Relaxed point defects in Ag2CdSnS4 (Pm)

Each is one defect in a periodic cell, named by the atoms that it adds and removes. Nearby atoms may have rearranged, and its site needn't be the most stable one. Unless it was free, the lattice is the bulk crystal's, which may come from another functional.

One interstitial N atom (Ag12Cd6NS24Sn6, charge -1), loosely relaxed in r2SCAN+rVV10:
49
Lattice="6.7039 0 7.1844 6.8074 0 -7.253 0 11.9848 0" pbc="T T T"
Ag 6.733 7.967 -7.067
S 7.714 2.006 -5.872
S 7.587 5.9 -5.885
S 7.647 10.041 -5.919
S 4.256 2.014 -3.653
S 4.18 6.054 -3.694
S 4.265 9.932 -3.655
Cd 6.855 1.982 -3.473
Cd 6.741 5.963 -3.465
Cd 6.843 9.972 -3.492
S 7.823 7.952 -2.502
Ag 10.325 7.991 -2.493
Ag 9.907 0.117 -2.419
Ag 9.881 3.818 -2.429
Ag 3.288 4.051 -2.393
Ag 3.037 8.043 -2.441
Ag 3.309 11.962 -2.419
S 7.431 3.987 -2.173
S 7.459 11.965 -2.182
S 4.701 7.829 -0.618
Ag 7.057 8.214 -0.166
S 10.904 0.06 0.032
Ag 13.437 0.068 -0.008
S 10.872 3.921 0.009
Ag 13.405 3.918 -0.038
Ag 6.542 0.017 0.136
S 10.899 7.989 0.055
S 4.054 11.857 0.142
S 4.044 4.071 0.157
Ag 6.544 4.096 0.155
N 3.921 7.914 0.89
S 7.653 6.123 1.221
Sn 3.292 1.967 1.348
S 7.633 2.048 1.262
Sn 10.012 1.991 1.345
Sn 10.033 5.96 1.279
Sn 10.101 10.011 1.322
S 7.717 10.067 1.33
Sn 3.165 6.066 1.533
Sn 3.229 9.802 1.49
S 4.251 1.971 3.531
Cd 6.784 5.963 3.615
S 4.216 10.136 3.648
Cd 6.836 1.992 3.688
S 4.194 5.805 3.675
Cd 6.795 9.993 3.71
S 7.536 0.003 4.949
S 7.513 4.003 4.925
S 7.34 7.955 4.975

One interstitial N atom (Ag12Cd6NS24Sn6, charge +1), loosely relaxed in r2SCAN+rVV10:
49
Lattice="6.7039 0 7.1844 6.8074 0 -7.253 0 11.9848 0" pbc="T T T"
Ag 6.717 8.016 -7.138
S 7.678 10.032 -5.954
S 7.668 2.018 -5.88
S 7.661 6.001 -5.937
S 4.276 1.984 -3.656
S 4.163 5.927 -3.725
S 4.213 10.088 -3.719
Cd 6.726 5.843 -3.567
Cd 6.787 10.041 -3.573
Cd 6.872 1.966 -3.451
Ag 3.058 8.047 -2.801
Ag 9.918 0.055 -2.487
Ag 9.947 3.968 -2.482
S 7.557 7.939 -2.486
Ag 3.177 3.917 -2.43
Ag 10.023 7.996 -2.387
Ag 3.211 0.083 -2.34
S 7.497 3.982 -2.187
S 7.479 11.933 -2.186
S 4.562 8.001 -0.82
Ag 6.951 8.042 -0.187
S 10.838 0.022 0.015
Ag 13.362 0.08 0.035
S 10.837 3.951 0.024
Ag 13.37 3.979 0.044
Ag 6.583 0.018 0.122
S 4.045 4.03 0.102
Ag 6.541 3.972 0.099
S 10.878 7.977 0.051
S 4.08 11.89 0.132
N 3.817 7.961 0.607
S 7.609 2.006 1.315
Sn 9.97 5.942 1.26
S 7.581 6.015 1.25
S 7.616 9.974 1.288
Sn 10.007 10.012 1.271
Sn 3.242 1.973 1.365
Sn 9.986 1.982 1.366
Sn 3.229 6.022 1.452
Sn 3.241 9.899 1.478
S 4.189 1.996 3.546
S 4.183 5.993 3.635
Cd 6.774 1.99 3.728
Cd 6.78 5.96 3.689
S 4.196 10.001 3.657
Cd 6.788 10.006 3.723
S 7.434 3.993 4.989
S 7.444 7.97 4.98
S 7.461 11.982 4.992

One interstitial N atom (Ag12Cd6NS24Sn6, atomic moments summing to 0.7 μB), loosely relaxed in r2SCAN+rVV10:
49
Lattice="6.7039 0 7.1844 6.8074 0 -7.253 0 11.9848 0" pbc="T T T"
Ag 6.687 7.997 -7.126
S 7.667 2.002 -5.896
S 7.628 5.965 -5.943
S 7.638 10.027 -5.946
S 4.25 1.994 -3.667
S 4.201 5.95 -3.717
S 4.209 10.038 -3.715
Cd 6.848 1.984 -3.479
Cd 6.769 5.91 -3.54
Cd 6.78 10.026 -3.543
Ag 3.075 8.002 -2.682
Ag 9.892 0.076 -2.461
Ag 9.923 3.931 -2.455
S 7.647 7.968 -2.504
Ag 10.127 8.011 -2.457
Ag 3.221 0.041 -2.381
Ag 3.198 3.97 -2.428
S 7.47 3.984 -2.197
S 7.451 11.962 -2.197
S 4.62 7.971 -0.717
Ag 7.043 8.007 -0.16
S 10.843 0.032 0.016
Ag 13.373 0.056 0.006
S 10.839 3.956 0.021
Ag 13.367 3.953 0.01
S 10.861 7.986 0.036
Ag 6.541 0.003 0.113
Ag 6.514 3.984 0.094
S 4.022 4.058 0.111
S 4.041 11.895 0.122
N 3.8 7.971 0.707
Sn 3.24 1.984 1.348
S 7.602 2.003 1.281
Sn 9.98 1.99 1.348
S 7.61 5.987 1.261
Sn 9.991 5.959 1.283
S 7.626 9.99 1.276
Sn 10.008 10.012 1.285
Sn 3.196 6.066 1.472
Sn 3.204 9.884 1.477
S 4.186 1.991 3.53
S 4.185 5.924 3.635
S 4.201 10.074 3.633
Cd 6.773 1.99 3.697
Cd 6.773 5.971 3.681
Cd 6.789 9.994 3.699
S 7.462 0.001 4.961
S 7.445 3.986 4.96
S 7.409 7.976 4.972

One interstitial Mg atom (Ag12Cd6MgS24Sn6, charge +2), relaxed in r2SCAN+rVV10:
49
Lattice="6.7039 0 7.1844 6.8074 0 -7.253 0 11.9848 0" pbc="T T T"
Ag 6.733 4.011 -7.153
S 7.658 9.981 -6.149
S 7.662 1.963 -5.959
S 7.657 6.088 -5.996
Cd 6.747 9.978 -3.836
S 4.307 2.005 -3.705
S 4.292 6.021 -3.728
Cd 6.888 2.029 -3.557
Cd 6.862 5.856 -3.616
S 4.239 10.053 -3.468
Ag 9.869 7.829 -2.817
Ag 10.032 0.089 -2.551
Ag 3.209 4.024 -2.557
Ag 3.229 7.935 -2.452
Ag 3.152 0.183 -2.4
Ag 9.992 3.982 -2.402
S 7.438 8.029 -2.326
S 7.53 11.862 -2.302
S 7.533 3.972 -2.219
Mg 8.485 9.901 -1.251
Ag 13.266 7.969 -0.168
Ag 13.364 0.055 -0.119
S 4.091 0.012 0.05
S 4.037 3.986 -0.007
Ag 6.513 3.976 0.04
S 10.915 4.032 0.023
S 4.094 7.997 0.039
S 10.768 8.118 0.018
S 10.841 11.966 0.049
Ag 6.585 0.123 0.067
Ag 6.58 7.839 0.093
S 7.742 9.991 1.148
S 7.657 2.044 1.245
Sn 3.234 2.016 1.332
Sn 10.034 2.05 1.306
S 7.643 5.922 1.254
Sn 3.229 5.975 1.289
Sn 10.015 6.015 1.285
Sn 3.225 9.992 1.286
Sn 10.133 10.039 1.516
S 4.204 2.053 3.503
S 4.213 5.875 3.456
S 4.108 9.969 3.519
Cd 6.796 2.046 3.65
Cd 6.695 9.963 3.648
Cd 6.804 5.954 3.67
S 7.479 7.992 4.846
S 7.418 11.969 4.829
S 7.479 3.989 4.967

One interstitial Mg atom (Ag12Cd6MgS24Sn6), loosely relaxed in r2SCAN+rVV10:
49
Lattice="6.7039 0 7.1844 6.8074 0 -7.253 0 11.9848 0" pbc="T T T"
Ag 6.828 4.015 -7.097
S 7.78 1.906 -6.005
S 7.795 6.106 -5.995
S 6.466 9.98 -5.975
S 4.342 1.958 -3.768
S 4.364 6.023 -3.779
Cd 6.92 2.027 -3.636
Cd 6.945 5.985 -3.622
Cd 6.46 9.999 -3.46
S 3.932 9.991 -3.32
Ag 10.096 0.021 -2.754
Ag 10.116 7.975 -2.735
Ag 3.282 4.006 -2.623
Ag 10 3.99 -2.364
S 7.536 3.999 -2.307
S 7.59 8.072 -2.273
S 7.58 11.932 -2.275
Ag 3.228 0.233 -2.234
Ag 3.276 7.745 -2.233
Mg 8.675 10.006 -1.25
S 10.773 0.123 -0.139
S 10.784 7.851 -0.138
S 4.096 3.992 -0.043
Ag 6.582 3.99 -0.024
S 10.977 3.987 0.024
S 4.264 0.038 0.094
S 4.284 7.945 0.099
Ag 6.761 0.038 0.185
Ag 6.78 7.955 0.186
S 8.119 9.99 1.138
Sn 10.038 2.009 1.247
Sn 10.042 5.967 1.246
Sn 2.844 9.976 1.229
Sn 3.367 1.991 1.264
S 7.659 2.099 1.285
S 7.664 5.886 1.284
Sn 3.38 5.994 1.266
Sn 10.666 9.981 1.447
S 4.24 9.993 3.353
S 4.234 2.115 3.482
S 4.237 5.879 3.49
Cd 6.815 9.978 3.479
Cd 6.813 2.052 3.696
Cd 6.818 5.941 3.695
S 7.523 8.014 4.786
S 7.481 11.955 4.787
S 7.554 3.995 4.997
Ag 6.604 7.94 7.034
Ag 6.611 0.043 7.056

One interstitial Co atom (Ag12Cd6CoS24Sn6, charge +3, atomic moments summing to 2 μB), loosely relaxed in r2SCAN+rVV10:
49
Lattice="6.7039 0 7.1844 6.8074 0 -7.253 0 11.9848 0" pbc="T T T"
Ag 6.829 3.997 -7.119
S 7.74 9.998 -6.176
S 7.707 1.927 -5.938
S 7.698 6.047 -5.942
Cd 6.769 9.947 -3.908
S 4.296 1.996 -3.653
S 4.299 5.969 -3.656
S 4.261 9.972 -3.668
Cd 6.841 2.107 -3.579
Cd 6.847 5.838 -3.577
Ag 3.297 0.003 -2.464
Ag 3.198 3.972 -2.51
Ag 3.28 7.941 -2.476
Ag 10.103 3.962 -2.44
Ag 10.022 7.976 -2.43
Ag 9.997 11.924 -2.444
S 7.525 8.056 -2.309
S 7.502 11.884 -2.315
S 7.634 3.974 -2.204
Co 7.749 9.978 -1.252
S 4.147 0.012 0.038
S 10.957 0.013 0.016
Ag 6.566 4.018 0.024
S 4.129 7.951 0.032
S 10.978 7.954 0.02
Ag 6.679 0.198 0.103
S 4.082 3.984 0.071
S 10.969 3.982 0.053
Ag 6.644 7.783 0.094
S 7.768 9.966 1.025
Sn 10.08 2.001 1.313
S 7.696 2.09 1.285
S 7.702 5.906 1.291
Sn 10.088 5.962 1.31
Sn 3.317 9.973 1.273
Sn 10.184 9.971 1.268
Sn 3.29 1.98 1.37
Sn 3.282 5.977 1.37
S 4.176 9.967 3.497
S 4.194 1.942 3.579
S 4.196 6.001 3.572
Cd 6.714 9.967 3.589
Cd 6.771 1.994 3.672
Cd 6.774 5.92 3.679
S 7.54 7.994 4.781
S 7.553 11.933 4.793
S 7.481 3.963 4.984
Ag 6.681 0.071 7.077
Ag 6.72 7.958 7.084

One interstitial Co atom (Ag12Cd6CoS24Sn6, charge +1, atomic moments summing to 2 μB), loosely relaxed in r2SCAN+rVV10:
49
Lattice="6.7039 0 7.1844 6.8074 0 -7.253 0 11.9848 0" pbc="T T T"
Ag 6.711 0 -7.141
Ag 6.727 4.028 -7.124
S 7.775 2.01 -6.013
S 7.662 6.072 -5.998
S 7.659 9.963 -5.987
S 4.4 2.01 -3.725
S 4.142 6.01 -3.686
S 4.136 9.99 -3.687
Cd 6.989 2.019 -3.607
Cd 6.729 5.995 -3.613
Cd 6.724 10.021 -3.598
Ag 3.347 0.131 -2.444
Ag 9.979 0.242 -2.426
Ag 9.987 3.837 -2.414
Ag 3.354 3.886 -2.437
S 7.549 4.05 -2.357
S 7.432 8.005 -2.389
S 7.546 11.971 -2.351
Ag 9.848 8.033 -2.271
Ag 6.691 0.171 -0.062
Ag 6.695 3.861 -0.067
Ag 6.785 8.001 -0.064
S 10.928 0.049 0.009
S 4.197 0.071 0.031
S 4.202 3.957 0.028
S 10.94 3.981 0.014
S 10.97 8.008 0.065
S 4.495 8.014 0.976
S 7.693 5.937 1.118
S 7.688 10.074 1.111
Sn 3.342 2.018 1.293
S 7.707 2.018 1.323
Sn 10.083 2.015 1.324
Sn 10.068 5.979 1.251
Sn 10.064 10.034 1.251
Sn 3.236 5.852 1.442
Sn 3.232 10.168 1.443
Co 5.119 8.011 3.212
S 4.318 2.03 3.488
Cd 6.935 5.698 3.504
Cd 6.928 10.332 3.492
Cd 6.895 2.024 3.742
S 4.224 5.944 3.685
S 4.223 10.093 3.68
Ag 9.379 7.993 4.056
S 6.997 8.017 4.615
S 7.598 0.053 5.034
S 7.603 3.986 5.042
Ag 6.779 8.023 7.072

One interstitial Co atom (Ag12Cd6CoS24Sn6, charge +2, atomic moments summing to 2.8 μB), relaxed in r2SCAN+rVV10:
49
Lattice="6.7039 0 7.1844 6.8074 0 -7.253 0 11.9848 0" pbc="T T T"
Ag 6.8 4.013 -7.096
S 7.754 10 -6.163
S 7.719 1.935 -5.948
S 7.719 6.076 -5.929
Cd 6.777 9.974 -3.901
S 4.321 2.022 -3.653
S 4.317 5.99 -3.651
S 4.272 10.002 -3.662
Cd 6.87 2.132 -3.59
Cd 6.862 5.85 -3.574
Ag 3.21 4.011 -2.47
Ag 3.308 0.055 -2.422
Ag 10.119 3.987 -2.428
Ag 3.31 7.982 -2.429
Ag 10.025 8.005 -2.42
Ag 10.001 11.943 -2.418
S 7.523 8.07 -2.302
S 7.502 11.902 -2.305
S 7.642 3.988 -2.194
Co 7.779 9.99 -1.246
S 10.963 0.034 0.023
Ag 6.559 3.989 0.035
S 10.963 7.971 0.028
S 4.146 0.026 0.054
Ag 6.653 0.206 0.11
S 4.086 3.996 0.087
S 10.969 4.003 0.056
Ag 6.654 7.787 0.104
S 4.146 7.964 0.057
S 7.783 9.984 1.036
Sn 10.093 2.024 1.334
S 7.713 2.084 1.297
S 7.712 5.904 1.292
Sn 10.09 5.975 1.334
Sn 3.32 9.986 1.29
Sn 10.194 9.993 1.288
Sn 3.292 1.997 1.389
Sn 3.292 5.989 1.392
S 4.189 9.983 3.502
S 4.207 1.948 3.582
S 4.217 6.018 3.581
Cd 6.737 9.977 3.614
Cd 6.8 2.033 3.698
Cd 6.811 5.948 3.697
S 7.558 8.009 4.795
S 7.558 11.952 4.781
S 7.48 3.988 5.001
Ag 6.67 0.051 7.065
Ag 6.67 7.951 7.081

One interstitial Fe atom (Ag12Cd6FeS24Sn6, charge +2, atomic moments summing to 3.7 μB), relaxed in r2SCAN+rVV10:
49
Lattice="6.7039 0 7.1844 6.8074 0 -7.253 0 11.9848 0" pbc="T T T"
Ag 6.668 3.934 -7.055
Ag 6.667 11.931 -7.06
S 7.775 1.944 -5.966
S 7.676 6.022 -6.038
S 7.683 9.863 -6.044
S 4.377 1.959 -3.692
S 4.157 5.936 -3.69
S 4.152 9.985 -3.701
Cd 6.734 9.983 -3.652
Cd 6.961 1.993 -3.558
Cd 6.741 5.931 -3.638
S 7.436 7.965 -2.453
Ag 3.356 0.081 -2.382
Ag 9.908 0.309 -2.393
Ag 3.329 3.847 -2.427
Ag 9.991 3.798 -2.421
S 7.559 4.023 -2.332
Ag 9.845 8.026 -2.299
S 7.506 11.913 -2.348
Ag 6.666 3.815 -0.058
Ag 6.848 7.956 -0.121
S 10.905 0.02 0.002
Ag 6.71 0.122 -0.045
S 10.904 3.931 0.02
S 10.96 7.958 0.029
S 4.172 3.934 0.067
S 4.2 11.946 0.109
S 4.447 7.977 0.803
S 7.668 5.905 1.108
S 7.685 10.009 1.095
Sn 10.065 9.99 1.235
Sn 10.05 5.936 1.251
Sn 3.338 1.957 1.353
S 7.678 1.978 1.358
Sn 10.058 1.969 1.354
Sn 3.225 5.845 1.401
Sn 3.218 10.079 1.445
Fe 5.182 8.045 3.218
S 4.346 1.993 3.522
Cd 6.953 5.591 3.487
Cd 7.021 10.382 3.476
S 4.219 5.907 3.614
S 4.209 10.116 3.665
Cd 6.932 1.989 3.801
Ag 9.5 7.959 4.078
S 7.074 7.991 4.519
S 7.606 0.02 5.12
S 7.585 3.965 5.115
Ag 6.763 7.928 6.967

One interstitial Fe atom (Ag12Cd6FeS24Sn6, charge +4, atomic moments summing to 3.7 μB), relaxed in r2SCAN+rVV10:
49
Lattice="6.7039 0 7.1844 6.8074 0 -7.253 0 11.9848 0" pbc="T T T"
Ag 6.813 8.164 -7.034
Ag 6.804 11.806 -7.023
S 7.726 1.944 -6.005
S 7.73 6.005 -6.045
S 7.893 9.969 -5.684
S 4.387 1.934 -3.67
S 4.381 6.011 -3.68
Cd 6.988 2.031 -3.592
Cd 6.981 5.852 -3.637
S 3.553 9.977 -3.541
Fe 8.624 9.957 -3.477
Cd 5.877 9.903 -2.912
Ag 3.338 3.958 -2.57
Ag 2.936 0.347 -2.465
Ag 2.944 7.616 -2.477
S 7.671 8.114 -2.508
S 7.641 11.754 -2.473
Ag 10.263 0.158 -2.358
Ag 10.035 3.962 -2.405
Ag 10.303 7.796 -2.373
S 7.58 3.963 -2.197
Ag 6.785 7.9 -0.154
S 4.194 0.043 -0.082
Ag 6.777 0.086 -0.116
S 4.195 7.918 -0.084
Ag 0.013 3.974 0.002
S 4.151 3.97 0.01
S 10.986 3.971 0.043
Ag 6.652 4 0.118
S 10.934 8.014 0.095
S 10.93 11.922 0.1
Sn 3.47 9.97 1.1
S 7.48 9.971 1.149
S 7.713 1.971 1.237
S 7.712 6.014 1.225
Sn 9.872 9.963 1.247
Sn 3.307 1.995 1.304
Sn 10.098 1.996 1.328
Sn 3.312 5.949 1.294
Sn 10.097 5.949 1.318
S 4.252 2.043 3.496
S 4.251 5.891 3.486
S 4.125 9.972 3.467
Cd 6.839 1.981 3.634
Cd 6.845 5.905 3.626
Cd 6.925 9.944 3.638
S 7.609 3.954 4.906
S 7.249 7.942 5.016
S 7.246 11.945 5.026

One interstitial Fe atom (Ag12Cd6FeS24Sn6, atomic moments summing to 3.8 μB), loosely relaxed in r2SCAN+rVV10:
49
Lattice="6.7039 0 7.1844 6.8074 0 -7.253 0 11.9848 0" pbc="T T T"
Ag 6.841 4.01 -7.038
S 7.66 1.907 -5.874
S 7.661 6.104 -5.864
Cd 7.069 9.979 -4.024
S 4.248 1.964 -3.681
S 4.246 6.035 -3.691
Cd 6.801 1.962 -3.476
Cd 6.798 6.031 -3.47
S 4.826 9.998 -2.71
Ag 3.213 8.119 -2.59
Ag 3.208 11.874 -2.596
Ag 3.24 4.004 -2.518
Ag 10.17 0.057 -2.436
Ag 9.982 3.998 -2.36
Ag 10.169 7.92 -2.448
S 7.515 3.997 -2.274
S 7.673 8.085 -2.261
S 7.67 11.897 -2.257
Fe 6.636 9.992 -1.322
Ag 13.367 0.099 -0.207
Ag 13.372 7.905 -0.211
S 4.125 0.197 0.021
Ag 6.496 4.002 -0.024
S 10.99 3.994 0.039
S 4.106 7.778 0
S 10.869 7.988 0.05
S 10.866 0.01 0.058
Ag 6.648 0.378 0.099
S 4.018 3.985 0.083
Ag 6.617 7.612 0.081
S 1.007 9.995 0.924
S 7.393 9.981 0.937
Sn 3.425 9.983 1.088
Sn 10.117 6.003 1.25
Sn 10.114 1.994 1.261
S 7.732 2.185 1.327
S 7.735 5.823 1.314
Sn 3.238 2.02 1.419
Sn 3.238 5.953 1.416
Sn 9.896 9.985 1.676
S 4.04 9.987 3.409
Cd 6.583 9.988 3.41
S 4.238 2.07 3.578
S 4.251 5.92 3.57
Cd 6.84 2.032 3.724
Cd 6.855 5.953 3.716
S 7.483 8.092 4.739
S 7.481 11.88 4.746
S 7.501 3.993 5.041

One interstitial Fe atom (Ag12Cd6FeS24Sn6, charge +1, atomic moments summing to 2.9 μB), relaxed in r2SCAN+rVV10:
49
Lattice="6.7039 0 7.1844 6.8074 0 -7.253 0 11.9848 0" pbc="T T T"
Ag 6.825 4.017 -7.027
S 7.654 1.899 -5.892
S 7.647 6.118 -5.868
Cd 7.186 10.027 -4.013
S 4.232 1.96 -3.678
S 4.205 6.016 -3.678
Cd 6.784 1.99 -3.495
Cd 6.741 5.98 -3.491
S 4.921 9.993 -2.706
Ag 3.251 11.827 -2.65
Ag 3.275 8.148 -2.599
Ag 3.191 3.988 -2.517
Ag 10.164 0.054 -2.398
Ag 9.996 3.984 -2.375
Ag 10.091 7.936 -2.386
S 7.528 3.997 -2.272
S 7.59 8.042 -2.228
S 7.661 11.939 -2.231
Fe 6.718 9.975 -1.378
S 4.098 0.121 0.041
Ag 6.459 4 -0.045
S 10.978 4.005 0.043
S 10.91 0.015 0.063
Ag 6.608 0.332 0.125
S 3.988 4.006 0.106
S 4.1 7.875 0.052
S 10.882 8.003 0.065
Ag 6.608 7.666 0.179
S 0.96 9.977 0.902
S 7.511 10 0.86
Sn 3.342 9.992 1.18
Sn 10.097 1.999 1.258
S 7.713 2.178 1.289
S 7.703 5.807 1.312
Sn 10.082 6.003 1.257
Sn 3.227 2.007 1.435
Sn 3.221 5.988 1.452
Sn 9.961 10.01 1.663
Cd 6.621 9.972 3.349
S 4.064 9.977 3.454
S 4.238 2.043 3.585
S 4.216 5.968 3.614
Cd 6.851 2.026 3.695
Cd 6.84 5.953 3.727
S 7.537 8.101 4.698
S 7.525 11.861 4.685
S 7.459 3.979 5.046
Ag 6.612 0.11 6.975
Ag 6.58 7.857 6.966

One interstitial Fe atom (Ag12Cd6FeS24Sn6, charge +3, atomic moments summing to 4.6 μB), loosely relaxed in r2SCAN+rVV10:
49
Lattice="6.7039 0 7.1844 6.8074 0 -7.253 0 11.9848 0" pbc="T T T"
Ag 6.65 3.996 -6.958
Ag 6.611 11.971 -7.003
S 7.637 6.104 -5.992
S 7.643 9.874 -6.037
S 7.775 1.971 -5.947
S 4.366 1.98 -3.68
S 4.147 5.985 -3.688
S 4.142 9.965 -3.7
Cd 6.728 5.979 -3.56
Cd 6.724 9.936 -3.613
Cd 6.952 1.987 -3.54
Ag 9.946 0.196 -2.467
Ag 9.912 7.947 -2.479
Ag 3.367 0.078 -2.407
Ag 9.996 3.765 -2.441
Ag 3.33 3.901 -2.446
S 7.534 11.894 -2.358
S 7.576 4.028 -2.33
S 7.493 7.974 -2.341
Ag 6.734 0.182 -0.069
Ag 6.668 3.799 -0.068
S 10.862 0.012 -0.003
S 10.895 3.938 0.021
Ag 6.876 7.966 0.006
S 10.91 7.965 -0.023
S 4.171 3.968 0.09
S 4.209 11.969 0.104
S 4.364 7.968 0.633
S 7.67 5.874 1.135
S 7.652 10.069 1.132
Sn 10.064 5.948 1.242
Sn 10.049 9.98 1.234
Sn 3.337 1.971 1.371
S 7.661 1.999 1.406
Sn 10.045 1.974 1.362
Sn 3.176 5.856 1.382
Sn 3.186 10.084 1.384
Fe 5.316 7.967 2.964
S 4.365 1.968 3.541
Cd 7.071 5.506 3.52
Cd 7.046 10.419 3.523
S 4.248 5.938 3.568
S 4.245 9.989 3.579
Cd 6.954 1.967 3.864
Ag 9.445 7.979 4.098
S 7.016 7.962 4.474
S 7.625 0.005 5.203
S 7.597 3.933 5.213
Ag 6.722 7.971 6.938
